Relaxed point defects in P2O3 (P21/m)

Each is one defect in a periodic cell, named by the atoms that it adds and removes. Nearby atoms may have rearranged, and its site needn't be the most stable one. Unless it was free, the lattice is the bulk crystal's, which may come from another functional.

Sb in place of one P atom (O36P23Sb), loosely relaxed in r2SCAN+rVV10:
60
Lattice="-6.2167 7.6906 0.2081 2.0221 7.6906 -6.2872 -4.1946 -7.6906 -6.0791" pbc="T T T"
P -3.964 3.396 -11.538
O -2.417 3.18 -10.959
O -2.433 0.661 -10.938
O -4.82 0.684 -10.115
O -4.804 3.202 -10.137
P -1.908 1.925 -10.045
O -3.304 -1.885 -9.55
O -3.245 5.735 -9.569
P -7.871 5.796 -9.15
P -4.691 1.951 -9.066
O -3.036 1.943 -8.863
Sb -4.946 9.594 -8.808
P -4.446 -1.889 -8.36
P -4.414 5.778 -8.418
O -1.493 4.494 -8.261
O -1.47 7.013 -8.319
O -7.742 4.531 -8.104
O -7.725 7.054 -8.083
O -3.901 -3.153 -7.463
O -3.888 -0.631 -7.457
O -3.884 4.548 -7.461
O -3.871 7.077 -7.534
P -2.353 -0.44 -6.882
P -2.361 4.335 -6.866
P -2.323 7.277 -6.946
P -8.587 -0.513 -6.673
P -8.567 4.31 -6.695
O -2.126 -1.91 -6.21
O -2.136 5.822 -6.218
O 0.011 9.611 -6.13
O -8.36 -2.007 -6.033
O -6.385 1.892 -5.893
O -6.292 9.642 -5.889
P 0.159 3.422 -5.398
P 0.213 8.146 -5.432
P -6.11 0.407 -5.251
P -6.13 3.385 -5.262
P -6.055 8.158 -5.211
O -4.566 0.644 -4.696
O -4.585 3.173 -4.703
O -4.511 8.374 -4.662
O -4.512 10.891 -4.645
O -0.671 0.669 -4.025
O -0.673 3.203 -4.008
O -6.97 0.452 -3.892
O -6.992 3.343 -3.905
P -3.976 1.915 -3.819
P -3.968 9.627 -3.733
O -5.332 5.78 -3.29
P -3.623 -1.953 -3.068
P -3.684 5.784 -3.098
P -0.554 1.929 -2.964
O -5.118 9.617 -2.562
O -4.945 1.911 -2.537
O -3.531 4.503 -2.072
P -6.475 5.731 -2.116
O -3.569 7.018 -2.009
O -5.915 4.425 -1.251
O -5.943 6.955 -1.159
P -4.357 4.234 -0.683

Sb in place of one P atom (O36P23Sb, charge -2), loosely relaxed in r2SCAN+rVV10:
60
Lattice="-6.2167 7.6906 0.2081 2.0221 7.6906 -6.2872 -4.1946 -7.6906 -6.0791" pbc="T T T"
P -3.981 3.45 -11.453
O -2.411 0.711 -10.988
O -2.453 3.203 -10.847
O -4.812 0.615 -10.258
O -4.858 3.145 -10.097
P -1.946 1.911 -9.977
O -3.22 -2.137 -9.686
O -3.321 5.698 -9.435
P -1.673 5.689 -9.314
P -4.779 1.812 -9.127
P -7.827 5.636 -9.141
O -3.132 1.832 -8.856
P -4.473 -2.171 -8.616
Sb -5.111 9.338 -8.57
O -1.498 4.425 -8.285
O -1.479 6.941 -8.262
P -4.393 5.678 -8.182
O -7.809 6.939 -8.135
O -7.712 4.44 -8.021
O -4.011 -0.83 -7.71
O -3.935 -3.314 -7.556
O -3.796 4.453 -7.297
O -3.795 6.945 -7.303
P -2.56 -0.532 -7.006
P -8.298 -0.179 -6.84
P -2.178 4.211 -6.77
P -2.238 7.159 -6.828
P -8.649 4.23 -6.684
P -5.744 10.856 -6.326
O -2.323 -1.963 -6.243
O -1.931 5.708 -6.139
O -6.589 9.444 -6.074
O 0.019 9.713 -6.147
O -8.089 -1.597 -6.022
O -6.223 2.162 -5.788
P 0.265 8.208 -5.561
P -5.974 0.596 -5.308
P -6.345 8.078 -5.224
O -4.498 10.717 -5.231
P -6.169 3.508 -4.87
O -4.725 8.255 -4.885
O -4.492 0.792 -4.548
O -4.651 3.296 -4.227
O -6.94 0.432 -4.102
P -4.056 9.574 -4.139
O -0.812 0.751 -4.036
O -0.92 3.359 -3.829
O -7.119 3.212 -3.619
P -4.044 1.954 -3.46
O -5.307 5.853 -3.183
P -3.654 5.774 -3.112
P -0.599 2.14 -3
O -5.036 9.77 -2.904
O -5.089 1.78 -2.255
O -3.388 7.12 -2.189
O -3.482 4.631 -1.93
P -6.36 6.013 -1.947
O -5.701 7.298 -1.18
O -5.783 4.822 -0.963
P -4.232 4.592 -0.477

Sb in place of one P atom (O36P23Sb, charge -3, atomic moments summing to 0.5 μB), loosely relaxed in r2SCAN+rVV10:
60
Lattice="-6.2167 7.6906 0.2081 2.0221 7.6906 -6.2872 -4.1946 -7.6906 -6.0791" pbc="T T T"
P -4.008 3.45 -11.484
O -2.43 0.666 -11.192
P -1.752 1.913 -10.303
O -4.739 0.617 -10.208
O -4.754 3.136 -10.05
O -3.198 -2.181 -9.658
O -3.327 5.742 -9.447
P -4.508 1.811 -9.093
P -7.801 5.578 -9.122
O -2.855 1.829 -9.037
P -4.448 -2.185 -8.588
Sb -5.28 9.385 -8.449
O -1.466 4.52 -8.316
P -4.403 5.663 -8.202
O -1.527 7.022 -8.231
O -7.768 6.894 -8.141
O -7.696 4.406 -7.976
O -3.968 -0.823 -7.707
O -3.916 -3.301 -7.504
O -3.771 4.421 -7.354
O -3.841 6.901 -7.278
P -2.517 -0.521 -7.022
P -8.352 -0.228 -6.812
P -2.16 4.23 -6.826
P -2.297 7.182 -6.793
P -8.625 4.238 -6.626
P -5.767 10.873 -6.272
O -2.289 -1.937 -6.226
O -0.086 9.705 -6.15
O -0.417 1.801 -6.148
O -1.95 5.71 -6.144
O -8.167 -1.661 -6.014
O -6.354 2.114 -5.728
P 0.202 8.189 -5.59
P -6.099 0.551 -5.23
P -6.348 8.102 -5.155
O -4.517 10.75 -5.158
P -6.212 3.493 -4.86
O -4.465 -4.444 -4.75
O -4.731 8.279 -4.829
O -4.596 0.748 -4.531
O -4.664 3.281 -4.307
P -4.058 9.599 -4.087
O -7.048 0.394 -4.021
O -0.804 0.74 -3.949
O -0.918 3.357 -3.734
O -7.087 3.277 -3.557
P -4.096 1.946 -3.47
O -5.29 5.833 -3.217
P -3.643 5.762 -3.099
P -3.704 -1.897 -3.028
P -0.591 2.13 -2.917
O -5.036 9.771 -2.839
O -5.107 1.855 -2.269
O -3.402 7.095 -2.152
P -6.379 5.973 -2.007
O -3.496 4.604 -1.935
O -5.741 7.248 -1.218
O -5.825 4.773 -1.025
P -4.285 4.528 -0.501

Sb in place of one P atom (O36P23Sb, charge -1, atomic moments summing to 0.4 μB), loosely relaxed in r2SCAN+rVV10:
60
Lattice="-6.2167 7.6906 0.2081 2.0221 7.6906 -6.2872 -4.1946 -7.6906 -6.0791" pbc="T T T"
P -3.924 3.412 -11.542
O -2.379 0.685 -10.942
O -4.763 0.687 -10.131
O -4.759 3.206 -10.14
P -1.851 1.943 -10.032
O -3.301 -1.887 -9.564
O -3.266 5.774 -9.513
P -7.867 5.799 -9.153
P -4.641 1.951 -9.076
O -2.991 1.946 -8.858
Sb -5.161 9.596 -8.766
P -4.444 -1.908 -8.372
P -4.418 5.804 -8.343
O -1.47 7.027 -8.254
O -1.505 4.51 -8.243
O -7.738 4.521 -8.127
O -7.74 7.033 -8.065
O -3.897 -3.173 -7.487
O -3.893 -0.658 -7.454
O -3.879 4.541 -7.42
O -3.849 7.051 -7.422
O -3.844 12.175 -7.418
P -2.363 -0.472 -6.864
P -2.308 7.258 -6.866
P -2.351 4.324 -6.842
P -8.524 -0.457 -6.719
P -8.553 4.278 -6.714
O -2.135 -1.948 -6.207
O -2.09 5.791 -6.161
O 0.055 9.628 -6.141
O -8.274 -1.921 -6.016
O -6.326 1.901 -6.011
O -6.362 9.613 -5.897
P 0.269 8.162 -5.451
P 0.123 3.399 -5.441
P -6.133 0.428 -5.305
P -6.161 3.375 -5.306
P -6.104 8.137 -5.227
O -4.4 -4.495 -4.662
O -4.608 0.642 -4.659
O -4.55 8.352 -4.694
O -4.543 10.863 -4.693
O -4.641 3.18 -4.648
O -7.064 0.505 -4.031
O -0.688 0.661 -4.014
O -0.678 3.196 -4.017
O -7.106 3.28 -4.043
P -3.989 9.606 -3.78
P -4.087 1.913 -3.728
O -5.351 5.731 -3.256
P -3.705 5.732 -3.102
P -3.646 -1.92 -3.023
P -0.553 1.928 -2.967
O -5.11 9.611 -2.586
O -5.102 1.9 -2.506
O -3.547 7.012 -2.075
O -3.518 4.499 -2.024
P -6.462 5.722 -2.046
O -5.901 6.994 -1.159
P -4.314 4.295 -0.603

Sb in place of one P atom (O36P23Sb, charge +1, atomic moments summing to 0.6 μB), loosely relaxed in r2SCAN+rVV10:
60
Lattice="-6.2167 7.6906 0.2081 2.0221 7.6906 -6.2872 -4.1946 -7.6906 -6.0791" pbc="T T T"
P -3.883 3.348 -11.503
O -2.339 3.113 -10.899
O -2.406 0.593 -10.847
O -4.805 0.657 -10.056
O -4.746 3.181 -10.109
P -1.892 1.86 -9.961
O -3.251 5.749 -9.625
O -3.17 -1.973 -9.393
P -7.741 5.828 -9.099
P -4.678 1.938 -9.027
O -3.021 1.906 -8.79
Sb -5.083 9.516 -8.832
P -4.424 5.825 -8.487
O -1.484 7.065 -8.401
P -4.269 -2.02 -8.171
O -1.528 4.541 -8.245
O -7.468 4.563 -8.011
O -7.62 7.088 -8.028
O -3.893 7.166 -7.648
O -3.933 4.634 -7.475
O -3.56 -3.244 -7.255
O -3.749 -0.727 -7.304
P -2.342 7.373 -7.038
P -2.412 4.435 -6.852
P -2.218 -0.39 -6.815
P -8.654 -0.617 -6.681
P -8.215 4.415 -6.608
O -2.186 5.944 -6.262
O -8.434 -2.124 -6.073
O -1.834 -1.857 -6.109
O 0.074 9.561 -6.077
O -6.704 1.84 -6.006
O -6.231 9.769 -5.841
P 0.237 8.099 -5.366
P -6.262 0.344 -5.331
P -6.502 3.248 -5.318
P 0.247 3.524 -5.3
P -6.006 8.266 -5.208
O -4.947 3.263 -4.956
O -4.72 0.73 -4.895
O -4.456 8.426 -4.674
O -4.419 10.946 -4.573
O -7.07 0.406 -3.959
O -0.612 0.733 -4.013
P -4.174 2.026 -4.04
O -7.275 3.288 -3.977
O -0.571 3.26 -3.905
P -3.884 9.642 -3.714
O -5.418 5.763 -3.336
P -3.629 -1.944 -3.096
P -3.767 5.748 -3.14
P -0.451 1.952 -2.909
O -5.088 1.993 -2.746
O -5.016 9.609 -2.521
O -3.621 4.44 -2.154
P -6.55 5.701 -2.151
O -3.636 6.95 -2.021
O -6.006 4.363 -1.324
O -6.01 6.895 -1.164
P -4.443 4.138 -0.767

Sb in place of one P atom (O36P23Sb, charge +2), loosely relaxed in r2SCAN+rVV10:
60
Lattice="-6.2167 7.6906 0.2081 2.0221 7.6906 -6.2872 -4.1946 -7.6906 -6.0791" pbc="T T T"
P -3.855 3.282 -11.445
O -2.323 3.044 -10.809
O -2.397 0.528 -10.728
O -4.733 3.145 -10.059
O -4.8 0.615 -9.967
P -1.9 1.81 -9.859
O -3.242 5.767 -9.714
O -3.024 -2.083 -9.2
P -7.615 5.897 -9.086
P -4.692 1.915 -8.964
Sb -5.162 9.433 -8.802
O -3.029 1.869 -8.696
P -4.413 5.877 -8.584
O -1.482 7.116 -8.53
O -1.528 4.595 -8.28
O -7.157 4.635 -7.962
O -7.506 7.157 -8.014
P -4.04 -2.172 -7.925
O -3.899 7.257 -7.788
O -3.934 4.731 -7.529
P -2.338 7.478 -7.178
O -3.549 -0.859 -7.099
O -3.133 -3.367 -6.989
P -2.416 4.548 -6.888
P -2.033 -0.306 -6.769
P -8.749 -0.746 -6.705
P -7.834 4.579 -6.57
O -2.197 6.079 -6.354
O -7.062 1.764 -6.076
O 0.107 9.489 -6.002
O -7.667 5.932 -5.836
O -6.13 9.944 -5.844
P -6.463 0.252 -5.39
P -6.805 3.093 -5.342
P 0.245 8.035 -5.272
P -5.93 8.419 -5.27
O -5.298 3.341 -5.222
P 0.358 3.658 -5.223
O -4.928 0.801 -5.11
O -4.392 8.504 -4.722
O -4.316 11.02 -4.497
P -4.346 2.082 -4.275
O -0.556 0.814 -4.083
O -7.182 0.359 -3.983
O -7.517 3.208 -4.005
O -0.48 3.325 -3.849
P -3.812 9.666 -3.697
O -5.481 5.731 -3.399
P -3.616 -1.933 -3.172
P -3.833 5.707 -3.187
O -5.201 2.056 -2.964
P -0.381 1.969 -2.914
O -4.953 9.596 -2.519
O -3.7 4.372 -2.235
P -6.629 5.645 -2.233
O -3.707 6.871 -2.031
O -6.111 4.277 -1.434
O -6.093 6.807 -1.206
P -4.547 4.02 -0.875
O -4.348 5.424 -0.052

Sb in place of one P atom (O36P23Sb, charge -4), loosely relaxed in r2SCAN+rVV10:
60
Lattice="-6.2167 7.6906 0.2081 2.0221 7.6906 -6.2872 -4.1946 -7.6906 -6.0791" pbc="T T T"
P -3.574 0.958 -11.654
O -2.127 1.167 -10.936
O -4.58 1.076 -10.369
O -4.805 3.532 -10.22
P -1.662 2.399 -9.903
O -3.186 -1.519 -9.664
O -3.27 5.809 -9.29
P -4.584 2.242 -9.197
P -1.607 5.792 -9.237
P -7.842 6.205 -9.073
O -2.985 2.314 -8.871
Sb -5.005 9.658 -8.818
P -4.608 -1.634 -8.657
O -1.368 7.124 -8.258
P -4.33 5.987 -8.072
O -1.443 4.648 -8.021
O -7.756 4.943 -8.027
O -7.747 7.445 -7.973
O -4.639 11.67 -7.962
O -4.544 -0.389 -7.819
O -3.967 -2.872 -7.63
O -3.683 7.304 -7.331
O -3.773 4.816 -7.065
P -2.529 -3.042 -6.938
P -2.116 7.522 -6.859
P -2.052 11.428 -6.69
P -2.16 -0.031 -6.649
P -2.213 4.594 -6.577
O -2.553 12.915 -6.156
O -2.322 -1.605 -6.147
O -6.568 1.509 -6.089
O -5.812 -5.271 -6.048
O -1.893 6.111 -6.034
O -6.166 9.491 -5.946
P -6.217 3.029 -5.579
P -6.272 -3.784 -5.457
P -6.323 7.879 -5.527
P -6.347 0.091 -5.253
P 0.3 3.197 -5.303
O -4.65 2.804 -5.085
O -4.762 0.306 -4.784
O -3.786 8.23 -4.473
O -4.448 10.704 -4.499
O -3.891 -4.01 -4.375
O -0.612 0.331 -4.17
O -7.017 3.12 -4.209
P -4.082 1.627 -4.077
O -0.627 2.838 -3.991
O -7.128 0.356 -3.914
P -3.729 9.418 -3.554
O -5.273 5.253 -3.342
P -0.484 1.51 -3.023
P -3.695 5.344 -2.97
O -4.963 1.837 -2.783
P -6.7 5.315 -2.467
O -5.12 9.226 -2.52
O -3.462 4.106 -1.906
O -3.752 6.557 -1.854
O -6.208 6.43 -1.317
P -4.774 6.681 -0.578

Mo in place of one P atom (MoO36P23, charge +1, atomic moments summing to 1.8 μB), loosely relaxed in r2SCAN+rVV10:
60
Lattice="-6.2167 7.6906 0.2081 2.0221 7.6906 -6.2872 -4.1946 -7.6906 -6.0791" pbc="T T T"
O -3.812 2.09 -12.146
P -3.858 3.596 -11.501
P -3.471 0.652 -11.447
O -1.964 0.983 -10.82
O -4.376 0.778 -10.077
O -4.62 3.291 -10.061
Mo -1.504 2.48 -9.753
O -3.19 -1.839 -9.651
O -3.322 5.857 -9.388
P -5.275 9.289 -9.293
P -7.778 5.8 -9.148
P -4.53 2.02 -9.024
O -2.927 2.124 -8.58
P -4.412 -1.851 -8.546
O -1.463 4.431 -8.41
O -1.464 7.021 -8.21
O -7.742 4.486 -8.149
P -4.388 5.782 -8.134
O -7.687 7.009 -8.023
O -3.953 -3.174 -7.665
O -3.887 -0.663 -7.525
O -3.775 4.483 -7.329
O -3.77 6.981 -7.196
P -2.376 -0.528 -6.863
P -2.213 4.218 -6.873
P -8.526 -0.527 -6.803
P -8.677 4.235 -6.825
P -2.2 7.171 -6.738
O -2.228 -2.037 -6.244
O -1.876 5.655 -6.2
O -8.35 -1.991 -6.102
O -6.452 1.803 -6.028
O -6.186 9.518 -6.028
P 0.255 3.318 -5.574
P -6.169 0.317 -5.381
P -6.42 3.265 -5.334
P -5.996 8.073 -5.261
O -4.435 10.818 -4.78
O -4.34 -3.967 -4.706
O -4.462 8.293 -4.687
O -4.751 0.655 -4.589
O -5.015 3.146 -4.496
O -0.603 3.17 -4.184
O -7.179 0.391 -4.055
O -0.635 0.662 -4.095
O -7.513 2.915 -4.018
P -3.906 9.58 -3.822
P -4.437 1.908 -3.583
O -5.453 5.761 -3.326
P -3.801 5.68 -3.197
P -3.698 -1.809 -3.071
P -0.489 1.951 -3.076
O -5.061 9.632 -2.649
O -5.766 1.787 -2.541
O -3.672 4.421 -2.139
P -6.534 5.805 -2.093
O -3.557 6.93 -2.147
O -6.012 4.518 -1.214
O -5.898 7.048 -1.219
P -4.459 4.24 -0.702

Mo in place of one P atom (MoO36P23, charge -1), loosely relaxed in r2SCAN+rVV10:
60
Lattice="-6.2167 7.6906 0.2081 2.0221 7.6906 -6.2872 -4.1946 -7.6906 -6.0791" pbc="T T T"
O -3.805 2.242 -12.128
P -3.401 0.782 -11.498
O -1.89 0.969 -11.012
O -5.22 7.698 -10.334
O -4.207 0.884 -10.047
Mo -1.146 2.432 -9.885
O -4.399 3.378 -9.943
O -3.354 -1.908 -9.747
P -7.94 5.726 -9.252
O -3.168 5.91 -9.301
P -5.625 8.771 -9.124
P -4.186 2.094 -8.942
O -4.105 9.333 -8.814
P -4.543 -1.885 -8.609
O -2.585 2.159 -8.613
O -1.287 4.528 -8.351
O -7.889 4.434 -8.24
P -4.219 5.794 -8.052
O -7.839 6.926 -8.143
O -1.304 7.073 -8.119
O -4.086 -3.194 -7.728
O -4.011 -0.689 -7.614
O -3.59 4.488 -7.268
O -3.603 6.973 -7.083
P -2.495 -0.563 -6.981
P -8.793 4.2 -6.875
P -2.015 4.242 -6.877
P -8.561 -0.532 -6.81
P -2.025 7.179 -6.648
O -2.35 -2.046 -6.333
O -8.343 -2.012 -6.144
O -1.692 5.66 -6.121
O -6.114 9.499 -6.041
O -6.823 1.838 -5.756
P 0.305 3.293 -5.588
P -6.329 0.343 -5.354
P -5.953 8.045 -5.304
P -6.677 3.396 -5.212
P -5.706 -3.958 -5.131
O -4.182 -3.873 -4.767
O -4.449 8.264 -4.655
O -4.409 10.774 -4.725
O -4.915 0.726 -4.577
O -5.269 3.182 -4.315
O -0.654 0.621 -4.169
O -0.609 3.131 -4.228
O -7.805 3.542 -4.141
P -3.924 9.535 -3.748
P -4.786 1.906 -3.439
O -5.399 5.776 -3.376
P -3.752 5.731 -3.231
P -0.556 1.901 -3.133
P -3.544 -1.766 -3
O -5.142 9.574 -2.637
O -3.569 4.476 -2.186
P -6.501 5.727 -2.162
O -3.57 6.972 -2.161
O -5.928 4.447 -1.307
O -5.925 6.97 -1.256
P -4.375 4.224 -0.772

Mo in place of one P atom (MoO36P23, charge -2, atomic moments summing to 1 μB), loosely relaxed in r2SCAN+rVV10:
60
Lattice="-6.2167 7.6906 0.2081 2.0221 7.6906 -6.2872 -4.1946 -7.6906 -6.0791" pbc="T T T"
O -3.802 2.015 -12.142
P -3.758 3.533 -11.54
P -3.53 0.548 -11.402
O -2.1 0.728 -10.807
O -4.529 0.781 -10.065
O -4.552 3.295 -10.094
Mo -1.525 2.409 -9.669
O -3.241 -1.816 -9.622
O -3.306 5.877 -9.478
P -7.826 5.857 -9.135
P -5.615 9.424 -9.122
P -4.566 2.034 -9.002
P -4.443 -1.845 -8.503
O -3.052 2.079 -8.477
O -1.531 4.463 -8.406
O -1.37 7.003 -8.334
O -7.769 4.522 -8.16
P -4.373 5.927 -8.238
O -7.734 7.029 -7.981
O -3.974 -3.174 -7.663
O -3.927 -0.673 -7.474
O -3.835 4.645 -7.352
O -3.722 7.144 -7.363
P -2.284 4.351 -6.902
P -2.142 7.323 -6.918
P -2.422 -0.54 -6.822
P -8.682 4.214 -6.816
P -8.598 -0.629 -6.689
O -1.909 5.799 -6.269
O -2.249 -2.053 -6.227
O -8.359 -2.13 -6.117
O -6.282 9.518 -6.005
O -6.412 1.743 -5.911
P 0.19 3.329 -5.608
P -6.105 0.305 -5.154
P -6.344 3.212 -5.214
P -6.067 8.081 -5.247
O -4.266 -4.015 -4.787
O -4.507 10.82 -4.785
O -4.541 8.313 -4.667
O -4.608 0.605 -4.583
O -4.92 3.151 -4.486
O -0.679 3.214 -4.221
O -0.719 0.667 -4.093
O -7.438 3.013 -3.969
O -7.051 0.451 -3.861
P -4.009 9.602 -3.783
P -3.964 1.931 -3.708
O -5.348 5.77 -3.358
P -3.7 5.776 -3.171
P -3.685 -1.86 -3.136
P -0.641 1.991 -3.11
O -5.198 9.663 -2.655
O -4.568 1.85 -2.333
O -3.495 4.482 -2.196
P -6.467 5.639 -2.161
O -3.583 6.978 -2.052
O -5.883 4.334 -1.371
O -5.952 6.859 -1.198
P -4.33 4.095 -0.822

Mo in place of one P atom (MoO36P23, atomic moments summing to 2.6 μB), loosely relaxed in r2SCAN+rVV10:
60
Lattice="-6.2167 7.6906 0.2081 2.0221 7.6906 -6.2872 -4.1946 -7.6906 -6.0791" pbc="T T T"
O -3.848 2.101 -12.125
P -3.876 3.594 -11.462
P -3.44 0.651 -11.429
O -1.981 0.942 -10.861
O -4.407 0.769 -10.078
O -4.664 3.273 -10.043
Mo -1.465 2.522 -9.71
O -3.219 -1.856 -9.639
O -3.349 5.9 -9.361
P -5.186 9.334 -9.323
P -7.808 5.808 -9.146
P -4.521 1.996 -8.99
P -4.428 -1.864 -8.528
O -2.988 2.133 -8.523
O -1.506 4.482 -8.361
O -1.466 7.048 -8.204
O -7.757 4.498 -8.141
P -4.407 5.848 -8.108
O -7.717 7.02 -8.026
O -3.96 -3.182 -7.646
O -3.912 -0.674 -7.51
O -3.82 4.553 -7.285
O -3.77 7.047 -7.182
P -2.4 -0.517 -6.868
P -2.262 4.263 -6.853
P -8.56 -0.536 -6.819
P -8.681 4.244 -6.804
P -2.188 7.216 -6.728
O -2.232 -2.022 -6.235
O -1.898 5.7 -6.171
O -8.377 -1.994 -6.106
O -6.417 1.787 -6.079
O -6.204 9.526 -6.014
P 0.231 3.322 -5.55
P -6.158 0.306 -5.422
P -6.331 3.252 -5.384
P -6.011 8.075 -5.263
O -4.386 -3.931 -4.664
O -4.708 0.608 -4.674
O -4.484 8.293 -4.675
O -4.461 10.815 -4.749
O -4.883 3.111 -4.611
O -0.635 3.157 -4.165
O -7.135 0.419 -4.086
O -0.658 0.646 -4.098
O -7.352 2.955 -4.055
P -3.931 9.573 -3.796
P -4.342 1.865 -3.685
O -5.431 5.692 -3.348
P -3.779 5.638 -3.191
P -0.524 1.928 -3.065
P -3.724 -1.807 -3.049
O -5.633 1.782 -2.622
O -5.099 9.612 -2.632
O -3.571 6.902 -2.158
O -3.649 4.393 -2.119
P -6.53 5.741 -2.125
O -5.917 7.003 -1.271
O -6 4.475 -1.225
P -4.444 4.219 -0.683

Mo in place of one P atom (MoO36P23, charge +3), loosely relaxed in r2SCAN+rVV10:
60
Lattice="-6.2167 7.6906 0.2081 2.0221 7.6906 -6.2872 -4.1946 -7.6906 -6.0791" pbc="T T T"
P -4.137 3.41 -11.478
O -2.661 0.626 -10.628
O -2.645 3.211 -10.626
O -5.146 0.631 -10.219
O -5.113 3.175 -10.168
O -3.267 -1.811 -9.584
Mo -2 1.916 -9.522
O -3.319 5.579 -9.478
P -5.64 9.623 -9.497
P -5.713 1.893 -9.36
P -7.841 5.99 -9.302
O -4.41 9.571 -8.537
O -1.513 4.19 -8.361
O -1.349 6.751 -8.428
P -4.341 -1.954 -8.338
O -7.547 4.704 -8.326
O -2.974 1.901 -8.172
P -4.362 5.707 -8.214
O -7.718 7.285 -8.187
O -3.655 -3.228 -7.537
O -3.817 -0.709 -7.384
O -3.659 6.97 -7.421
O -3.808 4.457 -7.285
P -2.082 7.09 -7.005
P -2.284 -0.43 -6.879
P -8.332 -0.346 -6.914
P -8.291 4.344 -6.903
P -2.261 4.176 -6.825
O -1.854 5.65 -6.278
O -8.084 5.784 -6.15
O -8.119 -1.778 -6.141
O -6.032 9.626 -6.11
O 0.048 9.618 -6.065
O -6.123 1.939 -5.847
P 0.39 3.422 -5.649
P -5.821 8.15 -5.421
P 0.075 8.121 -5.423
P -6.178 0.447 -5.196
P -6.092 3.403 -5.128
O -4.188 8.378 -4.928
O -4.193 10.904 -4.936
O -0.315 3.21 -4.189
O -7.531 0.674 -4.15
O -7.467 3.216 -4.103
P -3.756 9.642 -4.095
O -5.047 0.62 -3.998
O -4.969 3.099 -3.956
O -6.53 8.392 -3.97
O -5.149 5.815 -3.381
P -3.692 -2.176 -3.159
P -3.501 5.749 -3.218
P -0.174 1.961 -3.136
P -4.835 1.839 -2.941
O -4.672 9.659 -2.811
P -6.276 5.861 -2.186
O -3.317 7.077 -2.231
O -3.36 4.555 -2.091
O -5.697 7.155 -1.329
O -5.729 4.624 -1.234
P -4.189 4.436 -0.695

Mo in place of one P atom (MoO36P23, charge +2, atomic moments summing to 0.9 μB), loosely relaxed in r2SCAN+rVV10:
60
Lattice="-6.2167 7.6906 0.2081 2.0221 7.6906 -6.2872 -4.1946 -7.6906 -6.0791" pbc="T T T"
O -3.831 2.067 -12.145
P -3.895 3.549 -11.517
P -3.522 0.601 -11.445
O -2.089 0.961 -10.727
O -4.516 0.758 -10.107
O -4.683 3.263 -10.092
O -3.195 -1.786 -9.65
Mo -1.706 2.45 -9.588
P -5.504 9.426 -9.519
O -3.322 5.798 -9.34
P -7.776 5.907 -9.191
P -4.779 1.975 -9.095
O -4.147 9.505 -8.732
P -4.388 -1.877 -8.515
O -3.082 2.08 -8.501
O -1.491 4.331 -8.369
O -7.667 4.572 -8.23
O -1.393 6.94 -8.218
P -4.365 5.813 -8.059
O -7.697 7.101 -8.035
O -3.862 -3.2 -7.672
O -3.883 -0.684 -7.484
O -3.777 4.508 -7.232
O -3.678 7.013 -7.181
P -8.456 -0.473 -6.873
P -8.554 4.254 -6.893
P -2.363 -0.518 -6.846
P -2.222 4.217 -6.78
P -2.106 7.161 -6.741
O -2.139 -2.034 -6.276
O -1.814 5.653 -6.169
O -8.24 -1.922 -6.14
O -6.152 9.524 -6.079
O -6.287 1.806 -6.033
P 0.299 3.323 -5.617
P -6.283 3.286 -5.363
P -6.163 0.325 -5.341
P -5.942 8.078 -5.303
O -4.382 10.831 -4.844
O -4.4 8.31 -4.748
O -4.339 -4.067 -4.583
O -4.878 0.624 -4.326
O -5.023 3.108 -4.313
O -7.535 3.016 -4.195
O -0.532 3.174 -4.211
O -7.359 0.465 -4.15
O -0.558 0.67 -4.125
P -3.85 9.596 -3.895
P -4.658 1.875 -3.307
O -5.393 5.756 -3.343
P -3.739 5.691 -3.241
P -3.701 -1.879 -3.053
P -0.407 1.956 -3.107
O -4.97 9.645 -2.698
O -3.572 4.46 -2.156
O -3.501 6.969 -2.217
P -6.461 5.798 -2.1
O -5.899 4.534 -1.204
O -5.835 7.066 -1.246
P -4.343 4.301 -0.714

Mo in place of one P atom (MoO36P23, charge -3), loosely relaxed in r2SCAN+rVV10:
60
Lattice="-6.2167 7.6906 0.2081 2.0221 7.6906 -6.2872 -4.1946 -7.6906 -6.0791" pbc="T T T"
O -2.768 0.419 -11.526
P -3.669 3.522 -11.426
O -4.82 0.857 -10.181
O -4.576 3.347 -10.015
Mo -1.82 1.225 -9.939
O -3.125 -1.66 -9.641
O -3.3 5.764 -9.455
P -7.714 6.516 -9.49
P -5.856 9.394 -9.534
P -1.673 5.799 -9.243
P -4.635 2.056 -9.005
P -4.249 -1.918 -8.477
O -3.12 1.86 -8.536
P -4.486 5.812 -8.31
O -1.539 7.106 -8.269
O -7.543 3.955 -8.162
O -1.531 4.614 -8.1
O -7.678 7.39 -8.053
O -3.733 -3.229 -7.72
O -3.975 7.133 -7.498
O -3.797 -0.754 -7.387
O -3.92 4.634 -7.297
P -8.362 4.052 -6.903
P -2.446 7.49 -6.933
P -2.28 -0.552 -6.8
P -8.689 -0.617 -6.695
P -2.392 4.524 -6.7
O -8.04 5.657 -6.276
O -0.173 9.928 -6.167
O -2.203 6.033 -6.127
O -6.263 1.714 -5.899
O -6.241 9.72 -5.939
P -0.095 8.381 -5.665
P 0.184 3.466 -5.39
P -5.974 8.227 -5.293
P -6.129 3.213 -5.232
P -5.95 0.299 -5.135
O -4.296 -4.719 -4.734
O -4.476 8.454 -4.684
O -4.657 3.109 -4.561
O -4.513 10.959 -4.599
O -4.488 0.564 -4.517
O -0.651 0.671 -4.121
O -0.681 3.191 -4.029
O -7.128 3.012 -3.94
O -6.88 0.497 -3.798
P -3.943 9.715 -3.676
P -3.907 1.908 -3.594
O -5.249 5.74 -3.403
P -3.617 5.724 -3.079
P -0.578 1.891 -3.015
O -5.155 9.57 -2.571
O -4.719 1.916 -2.319
P -6.468 5.685 -2.307
O -3.543 4.446 -2.065
O -3.565 6.948 -1.976
O -6.004 4.389 -1.425
O -5.986 6.904 -1.325
P -4.514 4.096 -0.774
O -4.337 5.578 0.002
